Relaxed structures from a DFT study of AlFI adsorbed on Al-terminated γ-TiAl(110)

They can include metastable forms and reference structures, such as a clean host or a free molecule. Learned potentials proposed many of the starting structures, and made any amorphous part.

A slab (Al49FITi36), relaxed in rev-vdW-DF2 with the first 48 atoms held:
87
Lattice="12.1905 0 0 -4.0635 11.2331 0 0 0 25" pbc="T T F"
Al 0 1.404 6
Al 4.064 1.404 6
Al 8.127 1.404 6
Al 0 4.212 6
Al 4.064 4.212 6
Al 8.127 4.212 6
Al 0 7.021 6
Al 4.064 7.021 6
Al 8.127 7.021 6
Al 0 9.829 6
Al 4.064 9.829 6
Al 8.127 9.829 6
Ti 2.032 0 7.404
Ti 6.095 0 7.404
Ti 10.159 0 7.404
Ti 2.032 2.808 7.404
Ti 6.095 2.808 7.404
Ti 10.159 2.808 7.404
Ti -2.032 5.617 7.404
Ti 2.032 5.617 7.404
Ti 6.095 5.617 7.404
Ti -2.032 8.425 7.404
Ti 2.032 8.425 7.404
Ti 6.095 8.425 7.404
Al 0 1.404 8.808
Al 4.064 1.404 8.808
Al 8.127 1.404 8.808
Al 0 4.212 8.808
Al 4.064 4.212 8.808
Al 8.127 4.212 8.808
Al 0 7.021 8.808
Al 4.064 7.021 8.808
Al 8.127 7.021 8.808
Al 0 9.829 8.808
Al 4.064 9.829 8.808
Al 8.127 9.829 8.808
Ti 2.032 0 10.212
Ti 6.095 0 10.212
Ti 10.159 0 10.212
Ti 2.032 2.808 10.212
Ti 6.095 2.808 10.212
Ti 10.159 2.808 10.212
Ti -2.032 5.617 10.212
Ti 2.032 5.617 10.212
Ti 6.095 5.617 10.212
Ti -2.032 8.425 10.212
Ti 2.032 8.425 10.212
Ti 6.095 8.425 10.212
Al 0.004 1.408 11.636
Al 4.059 1.393 11.634
Al 8.128 1.412 11.637
Al 0.008 4.217 11.636
Al 4.062 4.205 11.624
Al 8.128 4.213 11.635
Al -0.003 7.021 11.642
Al 4.067 7.032 11.627
Al 8.122 7.017 11.65
Al -0.005 9.819 11.642
Al 4.066 9.838 11.633
Al 8.126 9.827 11.637
Ti 6.097 0.002 13.047
Ti 10.159 0.026 13.039
Ti 2.042 2.805 13.043
Ti 6.068 2.805 13.048
Ti 2.08 5.62 13.031
Ti 6.052 5.619 13.035
Ti -2.037 11.212 13.049
Ti 10.187 2.828 13.053
Ti 10.154 5.611 13.063
Ti -2.053 8.398 13.078
Ti 2.053 8.429 13.053
Ti 6.094 8.433 13.057
Al 8.063 4.201 14.331
Al 0.014 1.414 14.369
Al 4.056 1.389 14.364
Al 8.123 1.423 14.362
Al 0.078 4.217 14.383
Al 4.056 4.207 14.37
Al 0.081 7.017 14.361
Al 4.075 7.032 14.376
Al 0.006 9.816 14.371
Al 4.072 9.848 14.365
Al 8.105 9.847 14.36
Al 7.976 7.053 14.49
Al 10.081 5.762 15.649
F 8.699 6.815 16.262
I -0.947 4.881 17.738

A slab (Al49FITi36), relaxed in rev-vdW-DF2 with the first 48 atoms held:
87
Lattice="12.1905 0 0 -4.0635 11.2331 0 0 0 25" pbc="T T F"
Al 0 1.404 6
Al 4.064 1.404 6
Al 8.127 1.404 6
Al 0 4.212 6
Al 4.064 4.212 6
Al 8.127 4.212 6
Al 0 7.021 6
Al 4.064 7.021 6
Al 8.127 7.021 6
Al 0 9.829 6
Al 4.064 9.829 6
Al 8.127 9.829 6
Ti 2.032 0 7.404
Ti 6.095 0 7.404
Ti 10.159 0 7.404
Ti 2.032 2.808 7.404
Ti 6.095 2.808 7.404
Ti 10.159 2.808 7.404
Ti -2.032 5.617 7.404
Ti 2.032 5.617 7.404
Ti 6.095 5.617 7.404
Ti -2.032 8.425 7.404
Ti 2.032 8.425 7.404
Ti 6.095 8.425 7.404
Al 0 1.404 8.808
Al 4.064 1.404 8.808
Al 8.127 1.404 8.808
Al 0 4.212 8.808
Al 4.064 4.212 8.808
Al 8.127 4.212 8.808
Al 0 7.021 8.808
Al 4.064 7.021 8.808
Al 8.127 7.021 8.808
Al 0 9.829 8.808
Al 4.064 9.829 8.808
Al 8.127 9.829 8.808
Ti 2.032 0 10.212
Ti 6.095 0 10.212
Ti 10.159 0 10.212
Ti 2.032 2.808 10.212
Ti 6.095 2.808 10.212
Ti 10.159 2.808 10.212
Ti -2.032 5.617 10.212
Ti 2.032 5.617 10.212
Ti 6.095 5.617 10.212
Ti -2.032 8.425 10.212
Ti 2.032 8.425 10.212
Ti 6.095 8.425 10.212
Al -0.004 1.393 11.634
Al 4.064 1.411 11.637
Al 8.131 1.409 11.636
Al -0.001 4.205 11.623
Al 4.065 4.213 11.634
Al 8.135 4.217 11.637
Al 0.004 7.033 11.627
Al 4.058 7.017 11.649
Al 8.123 7.02 11.643
Al 0.003 9.838 11.634
Al 4.063 9.827 11.636
Al 8.122 9.818 11.642
Ti 2.033 0.001 13.048
Ti 6.097 0.026 13.04
Ti 2.005 2.804 13.047
Ti 10.17 2.807 13.044
Ti -1.98 5.62 13.033
Ti 1.99 5.62 13.033
Ti 6.091 11.213 13.048
Ti 6.122 2.828 13.053
Ti 6.086 5.611 13.063
Ti -2.012 8.428 13.054
Ti 2.033 8.434 13.056
Ti 6.073 8.398 13.077
Al 3.998 4.199 14.331
Al -0.008 1.39 14.364
Al 4.059 1.421 14.362
Al 8.142 1.415 14.369
Al -0.005 4.207 14.37
Al 8.205 4.218 14.382
Al 0.014 7.032 14.376
Al 8.207 7.016 14.362
Al 0.01 9.848 14.365
Al 4.042 9.848 14.36
Al 8.132 9.816 14.372
Al 3.911 7.053 14.492
Al 6.018 5.757 15.648
F 4.635 6.811 16.262
I 7.183 4.88 17.737

A slab (Al49FITi36), relaxed in rev-vdW-DF2 with the first 48 atoms held:
87
Lattice="12.1905 0 0 -4.0635 11.2331 0 0 0 25" pbc="T T F"
Al 0 1.404 6
Al 4.064 1.404 6
Al 8.127 1.404 6
Al 0 4.212 6
Al 4.064 4.212 6
Al 8.127 4.212 6
Al 0 7.021 6
Al 4.064 7.021 6
Al 8.127 7.021 6
Al 0 9.829 6
Al 4.064 9.829 6
Al 8.127 9.829 6
Ti 2.032 0 7.404
Ti 6.095 0 7.404
Ti 10.159 0 7.404
Ti 2.032 2.808 7.404
Ti 6.095 2.808 7.404
Ti 10.159 2.808 7.404
Ti -2.032 5.617 7.404
Ti 2.032 5.617 7.404
Ti 6.095 5.617 7.404
Ti -2.032 8.425 7.404
Ti 2.032 8.425 7.404
Ti 6.095 8.425 7.404
Al 0 1.404 8.808
Al 4.064 1.404 8.808
Al 8.127 1.404 8.808
Al 0 4.212 8.808
Al 4.064 4.212 8.808
Al 8.127 4.212 8.808
Al 0 7.021 8.808
Al 4.064 7.021 8.808
Al 8.127 7.021 8.808
Al 0 9.829 8.808
Al 4.064 9.829 8.808
Al 8.127 9.829 8.808
Ti 2.032 0 10.212
Ti 6.095 0 10.212
Ti 10.159 0 10.212
Ti 2.032 2.808 10.212
Ti 6.095 2.808 10.212
Ti 10.159 2.808 10.212
Ti -2.032 5.617 10.212
Ti 2.032 5.617 10.212
Ti 6.095 5.617 10.212
Ti -2.032 8.425 10.212
Ti 2.032 8.425 10.212
Ti 6.095 8.425 10.212
Al 4.061 1.416 11.627
Al 8.13 1.403 11.642
Al -0.002 4.208 11.637
Al 4.066 4.219 11.634
Al 8.13 4.206 11.641
Al -0.002 7.013 11.633
Al 4.065 7.028 11.636
Al 8.127 7.021 11.639
Al -0.002 9.822 11.623
Al 4.058 9.833 11.637
Al 8.128 9.828 11.635
Al 0.003 1.401 11.651
Ti 2.075 0.004 13.033
Ti 6.042 0.002 13.032
Ti 2.041 5.623 13.037
Ti 6.093 5.631 13.048
Ti -2.011 8.417 13.046
Ti 2.016 8.427 13.045
Ti 2.034 2.816 13.059
Ti 6.084 2.812 13.051
Ti 10.168 2.782 13.079
Ti 10.155 5.601 13.051
Ti 6.08 8.441 13.053
Ti 6.105 11.226 13.062
Al 8.192 9.816 14.332
Al 4.055 1.415 14.375
Al 8.045 1.399 14.362
Al 0.017 4.228 14.355
Al 4.063 4.225 14.365
Al 8.116 4.207 14.376
Al 0.002 7.012 14.363
Al 4.054 7.034 14.369
Al 8.133 7.029 14.366
Al 0 9.823 14.371
Al 3.989 9.834 14.378
Al 0.15 1.437 14.491
Al 10.234 0.15 15.648
F 11.617 1.201 16.261
I 5.016 10.501 17.74

A slab (Al49FITi36), relaxed in rev-vdW-DF2 with the first 48 atoms held:
87
Lattice="12.1905 0 0 -4.0635 11.2331 0 0 0 25" pbc="T T F"
Al 0 1.404 6
Al 4.064 1.404 6
Al 8.127 1.404 6
Al 0 4.212 6
Al 4.064 4.212 6
Al 8.127 4.212 6
Al 0 7.021 6
Al 4.064 7.021 6
Al 8.127 7.021 6
Al 0 9.829 6
Al 4.064 9.829 6
Al 8.127 9.829 6
Ti 2.032 0 7.404
Ti 6.095 0 7.404
Ti 10.159 0 7.404
Ti 2.032 2.808 7.404
Ti 6.095 2.808 7.404
Ti 10.159 2.808 7.404
Ti -2.032 5.617 7.404
Ti 2.032 5.617 7.404
Ti 6.095 5.617 7.404
Ti -2.032 8.425 7.404
Ti 2.032 8.425 7.404
Ti 6.095 8.425 7.404
Al 0 1.404 8.808
Al 4.064 1.404 8.808
Al 8.127 1.404 8.808
Al 0 4.212 8.808
Al 4.064 4.212 8.808
Al 8.127 4.212 8.808
Al 0 7.021 8.808
Al 4.064 7.021 8.808
Al 8.127 7.021 8.808
Al 0 9.829 8.808
Al 4.064 9.829 8.808
Al 8.127 9.829 8.808
Ti 2.032 0 10.212
Ti 6.095 0 10.212
Ti 10.159 0 10.212
Ti 2.032 2.808 10.212
Ti 6.095 2.808 10.212
Ti 10.159 2.808 10.212
Ti -2.032 5.617 10.212
Ti 2.032 5.617 10.212
Ti 6.095 5.617 10.212
Ti -2.032 8.425 10.212
Ti 2.032 8.425 10.212
Ti 6.095 8.425 10.212
Al 0.004 1.415 11.634
Al 4.059 1.399 11.636
Al 8.127 1.397 11.637
Al 0.005 4.223 11.642
Al 4.064 4.214 11.637
Al 8.124 4.203 11.634
Al 0.004 7.021 11.643
Al 4.069 7.024 11.649
Al 8.123 7.008 11.627
Al -0.008 9.824 11.637
Al 4.063 9.829 11.634
Al 8.128 9.836 11.623
Ti 2.02 0.002 13.043
Ti 10.187 0.004 13.047
Ti 2.036 2.829 13.048
Ti 6.094 2.782 13.04
Ti 10.158 2.807 13.047
Ti -2.083 8.421 13.032
Ti 6.138 8.421 13.034
Ti 2.054 5.644 13.077
Ti 6.095 5.607 13.057
Ti 10.138 5.613 13.054
Ti 2.04 8.431 13.062
Ti 2.004 11.214 13.053
Al 4.128 9.841 14.33
Al 0.008 1.419 14.365
Al 4.048 1.393 14.369
Al 8.132 1.386 14.361
Al -0.005 4.226 14.372
Al 4.084 4.193 14.36
Al 8.118 4.193 14.365
Al -0.08 7.025 14.361
Al 8.114 7.009 14.376
Al -0.078 9.823 14.382
Al 8.133 9.834 14.37
Al 4.214 6.988 14.492
Al 2.109 8.281 15.649
F 3.492 7.229 16.263
I 0.951 9.164 17.738
